Relaxed structures from a DFT study of WO2I2 adsorbed on Si-terminated tetragonal WSi2(112)

They can include metastable forms and reference structures, such as a clean host or a free molecule. Learned potentials proposed many of the starting structures, and made any amorphous part.

A slab (I2O2Si60W25), relaxed in rev-vdW-DF2 with the first 48 atoms held:
89
Lattice="12.8777 0 0 -3.2607 9.6582 0 0 0 25" pbc="T T F"
Si 3.079 3.092 6
Si 9.518 3.092 6
Si -0.154 6.311 6
Si 6.285 6.311 6
Si 3.051 9.531 6
Si 9.49 9.531 6
Si 5.51 2.3 6.67
Si 11.949 2.3 6.67
Si 2.276 5.519 6.67
Si 8.715 5.519 6.67
Si -0.957 8.739 6.67
Si 5.482 8.739 6.67
W 1.479 1.485 7.322
W 7.918 1.485 7.322
W 4.685 4.705 7.322
W 11.124 4.705 7.322
W 1.451 7.924 7.322
W 7.89 7.924 7.322
Si 3.887 0.671 7.973
Si 10.326 0.671 7.973
Si 0.654 3.89 7.973
Si 7.093 3.89 7.973
Si 3.86 7.109 7.973
Si 10.299 7.109 7.973
Si 3.085 3.098 8.643
Si 9.524 3.098 8.643
Si -0.148 6.317 8.643
Si 6.29 6.317 8.643
Si 3.057 9.537 8.643
Si 9.496 9.537 8.643
W 5.493 2.283 9.294
W 11.932 2.283 9.294
W 2.26 5.503 9.294
W 8.699 5.503 9.294
W -0.973 8.722 9.294
W 5.465 8.722 9.294
Si 1.462 1.468 9.946
Si 7.901 1.468 9.946
Si 4.668 4.688 9.946
Si 11.107 4.688 9.946
Si 1.435 7.907 9.946
Si 7.874 7.907 9.946
Si 3.893 0.676 10.616
Si 10.332 0.676 10.616
Si 0.66 3.896 10.616
Si 7.099 3.896 10.616
Si 3.866 7.115 10.616
Si 10.304 7.115 10.616
W 3.077 3.094 11.271
W 9.523 3.098 11.295
W -0.166 6.313 11.282
W 6.287 6.31 11.264
W 3.053 9.52 11.272
W 9.474 9.509 11.281
Si 5.504 2.284 11.879
Si 11.939 2.295 11.908
Si 2.264 5.522 11.861
Si 8.705 5.521 11.855
Si -0.966 8.725 11.892
Si 5.467 8.734 11.946
Si 7.867 7.894 12.536
Si 1.476 1.479 12.735
Si 7.897 1.426 12.758
Si 4.672 4.668 12.756
Si 11.126 4.687 12.759
Si 1.435 7.909 12.765
W 3.907 0.704 13.174
W 0.682 3.933 13.183
W 7.113 3.887 13.16
W 3.882 7.141 13.204
W 10.395 0.68 13.273
W 10.305 7.175 13.25
Si 6.403 6.24 13.837
Si 3.086 3.049 13.896
Si 9.529 2.974 13.887
Si -0.146 6.307 13.893
Si 3.038 9.539 13.89
Si 9.585 9.555 13.937
Si 8.963 5.215 14.315
Si 2.464 5.437 14.348
Si -0.654 2.23 14.448
Si 5.628 2.289 14.401
Si -0.776 8.72 14.435
Si 5.395 8.221 14.825
W 7.921 7.978 14.997
O 6.401 9.559 15.108
O 9.407 6.486 15.306
I 9.417 9.468 16.88
I 6.049 7.219 17.169

A slab (I2O2Si60W25), relaxed in rev-vdW-DF2 with the first 48 atoms held:
89
Lattice="12.8777 0 0 -3.2607 9.6582 0 0 0 25" pbc="T T F"
Si 3.079 3.092 6
Si 9.518 3.092 6
Si -0.154 6.311 6
Si 6.285 6.311 6
Si 3.051 9.531 6
Si 9.49 9.531 6
Si 5.51 2.3 6.67
Si 11.949 2.3 6.67
Si 2.276 5.519 6.67
Si 8.715 5.519 6.67
Si -0.957 8.739 6.67
Si 5.482 8.739 6.67
W 1.479 1.485 7.322
W 7.918 1.485 7.322
W 4.685 4.705 7.322
W 11.124 4.705 7.322
W 1.451 7.924 7.322
W 7.89 7.924 7.322
Si 3.887 0.671 7.973
Si 10.326 0.671 7.973
Si 0.654 3.89 7.973
Si 7.093 3.89 7.973
Si 3.86 7.109 7.973
Si 10.299 7.109 7.973
Si 3.085 3.098 8.643
Si 9.524 3.098 8.643
Si -0.148 6.317 8.643
Si 6.29 6.317 8.643
Si 3.057 9.537 8.643
Si 9.496 9.537 8.643
W 5.493 2.283 9.294
W 11.932 2.283 9.294
W 2.26 5.503 9.294
W 8.699 5.503 9.294
W -0.973 8.722 9.294
W 5.465 8.722 9.294
Si 1.462 1.468 9.946
Si 7.901 1.468 9.946
Si 4.668 4.688 9.946
Si 11.107 4.688 9.946
Si 1.435 7.907 9.946
Si 7.874 7.907 9.946
Si 3.893 0.676 10.616
Si 10.332 0.676 10.616
Si 0.66 3.896 10.616
Si 7.099 3.896 10.616
Si 3.866 7.115 10.616
Si 10.304 7.115 10.616
W 3.075 3.085 11.274
W 9.514 3.101 11.282
W -0.158 6.312 11.279
W 6.278 6.307 11.272
W 3.05 9.526 11.27
W 9.492 9.508 11.29
Si 5.504 2.301 11.873
Si 11.95 2.295 11.884
Si 2.27 5.509 11.88
Si 8.701 5.52 11.871
Si -0.969 8.743 11.91
Si 5.469 8.742 11.876
Si 4.668 4.667 12.749
Si 11.11 4.67 12.748
Si 1.476 7.914 12.663
Si 7.85 7.895 12.736
Si 1.472 1.434 12.79
Si 7.897 1.455 12.769
W 3.931 0.696 13.181
W 10.349 0.712 13.169
W 0.689 3.916 13.176
W 7.109 3.926 13.179
W 3.883 7.142 13.184
W 10.324 7.138 13.256
Si 3.083 3.018 13.896
Si 9.53 3.06 13.891
Si -0.101 6.236 13.892
Si 6.284 6.274 13.888
Si 3.054 9.481 13.896
Si 9.452 9.528 13.909
Si -0.754 2.241 14.407
Si 5.711 2.215 14.357
Si 2.535 5.38 14.385
Si 5.69 8.656 14.381
Si 8.844 5.379 14.468
Si -0.483 8.554 14.527
W 10.241 7.303 15.804
O 8.962 5.842 16.072
O -1.093 8.421 16.103
I -0.974 5.428 16.959
I 8.558 8.939 17.102

A slab (I2O2Si60W25), relaxed in rev-vdW-DF2 with the first 48 atoms held:
89
Lattice="12.8777 0 0 -3.2607 9.6582 0 0 0 25" pbc="T T F"
Si 3.079 3.092 6
Si 9.518 3.092 6
Si -0.154 6.311 6
Si 6.285 6.311 6
Si 3.051 9.531 6
Si 9.49 9.531 6
Si 5.51 2.3 6.67
Si 11.949 2.3 6.67
Si 2.276 5.519 6.67
Si 8.715 5.519 6.67
Si -0.957 8.739 6.67
Si 5.482 8.739 6.67
W 1.479 1.485 7.322
W 7.918 1.485 7.322
W 4.685 4.705 7.322
W 11.124 4.705 7.322
W 1.451 7.924 7.322
W 7.89 7.924 7.322
Si 3.887 0.671 7.973
Si 10.326 0.671 7.973
Si 0.654 3.89 7.973
Si 7.093 3.89 7.973
Si 3.86 7.109 7.973
Si 10.299 7.109 7.973
Si 3.085 3.098 8.643
Si 9.524 3.098 8.643
Si -0.148 6.317 8.643
Si 6.29 6.317 8.643
Si 3.057 9.537 8.643
Si 9.496 9.537 8.643
W 5.493 2.283 9.294
W 11.932 2.283 9.294
W 2.26 5.503 9.294
W 8.699 5.503 9.294
W -0.973 8.722 9.294
W 5.465 8.722 9.294
Si 1.462 1.468 9.946
Si 7.901 1.468 9.946
Si 4.668 4.688 9.946
Si 11.107 4.688 9.946
Si 1.435 7.907 9.946
Si 7.874 7.907 9.946
Si 3.893 0.676 10.616
Si 10.332 0.676 10.616
Si 0.66 3.896 10.616
Si 7.099 3.896 10.616
Si 3.866 7.115 10.616
Si 10.304 7.115 10.616
W 3.082 3.088 11.28
W 9.523 3.09 11.251
W -0.159 6.316 11.263
W 6.287 6.293 11.28
W 3.042 9.545 11.287
W 9.49 9.521 11.271
Si 5.508 2.295 11.88
Si 11.955 2.305 11.873
Si 8.732 5.505 11.919
Si -0.96 8.747 11.879
Si 5.481 8.752 11.877
Si 2.245 5.523 11.976
Si 4.704 4.641 12.567
Si 11.108 4.693 12.742
Si 1.453 1.433 12.772
Si 7.908 1.471 12.774
Si 1.445 7.879 12.785
Si 7.885 7.901 12.78
W 7.138 3.908 13.14
W 3.911 0.739 13.212
W 10.352 0.705 13.177
W 0.643 3.874 13.162
W 10.329 7.127 13.187
W 3.931 7.167 13.171
Si 3.009 3.08 13.919
Si 9.533 3.079 13.864
Si -0.128 6.194 13.926
Si 6.268 6.301 13.852
Si 3.054 9.466 13.909
Si 9.495 9.473 13.894
Si -0.708 8.608 14.339
Si 12.058 2.257 14.364
Si 5.722 8.652 14.444
Si 5.847 2.157 14.468
Si 8.82 5.475 14.514
Si 3.72 5.276 14.749
W 6.63 4.697 15.799
O 6.113 2.783 15.981
O 4.731 5.007 16.046
I 6.66 7.454 16.849
I 8.725 4.156 17.463

A slab (I2O2Si60W25), relaxed in rev-vdW-DF2 with the first 48 atoms held:
89
Lattice="12.8777 0 0 -3.2607 9.6582 0 0 0 25" pbc="T T F"
Si 3.079 3.092 6
Si 9.518 3.092 6
Si -0.154 6.311 6
Si 6.285 6.311 6
Si 3.051 9.531 6
Si 9.49 9.531 6
Si 5.51 2.3 6.67
Si 11.949 2.3 6.67
Si 2.276 5.519 6.67
Si 8.715 5.519 6.67
Si -0.957 8.739 6.67
Si 5.482 8.739 6.67
W 1.479 1.485 7.322
W 7.918 1.485 7.322
W 4.685 4.705 7.322
W 11.124 4.705 7.322
W 1.451 7.924 7.322
W 7.89 7.924 7.322
Si 3.887 0.671 7.973
Si 10.326 0.671 7.973
Si 0.654 3.89 7.973
Si 7.093 3.89 7.973
Si 3.86 7.109 7.973
Si 10.299 7.109 7.973
Si 3.085 3.098 8.643
Si 9.524 3.098 8.643
Si -0.148 6.317 8.643
Si 6.29 6.317 8.643
Si 3.057 9.537 8.643
Si 9.496 9.537 8.643
W 5.493 2.283 9.294
W 11.932 2.283 9.294
W 2.26 5.503 9.294
W 8.699 5.503 9.294
W -0.973 8.722 9.294
W 5.465 8.722 9.294
Si 1.462 1.468 9.946
Si 7.901 1.468 9.946
Si 4.668 4.688 9.946
Si 11.107 4.688 9.946
Si 1.435 7.907 9.946
Si 7.874 7.907 9.946
Si 3.893 0.676 10.616
Si 10.332 0.676 10.616
Si 0.66 3.896 10.616
Si 7.099 3.896 10.616
Si 3.866 7.115 10.616
Si 10.304 7.115 10.616
W 3.071 3.084 11.271
W 9.523 3.096 11.311
W -0.157 6.305 11.273
W 6.281 6.304 11.251
W 3.056 9.527 11.296
W 9.466 9.526 11.295
Si 5.522 2.288 11.88
Si 11.935 2.291 11.901
Si 2.262 5.495 11.855
Si 8.692 5.527 11.866
Si -0.954 8.732 11.881
Si 5.465 8.73 11.945
Si 7.857 7.887 12.565
Si 1.474 1.481 12.716
Si 4.648 4.68 12.722
Si 11.118 4.689 12.743
Si 1.43 7.919 12.746
Si 7.925 1.468 12.759
W 3.92 0.701 13.181
W 10.389 0.663 13.246
W 0.67 3.919 13.195
W 7.118 3.93 13.176
W 3.88 7.097 13.165
W 10.306 7.141 13.176
Si 9.516 3.029 13.917
Si 3.021 3.089 13.885
Si -0.21 6.33 13.888
Si 6.266 6.291 13.879
Si 9.558 9.517 13.927
Si 3.014 9.613 13.897
Si 2.186 5.707 14.33
Si 12.06 2.305 14.433
Si 5.373 2.598 14.378
Si 8.918 5.39 14.438
Si -0.923 8.856 14.41
Si 4.868 8.486 14.944
O 6.397 9.253 14.975
W 7.986 7.926 15.094
O 8.541 6.242 15.863
I 8.936 9.495 17.125
I 4.493 8.153 17.365
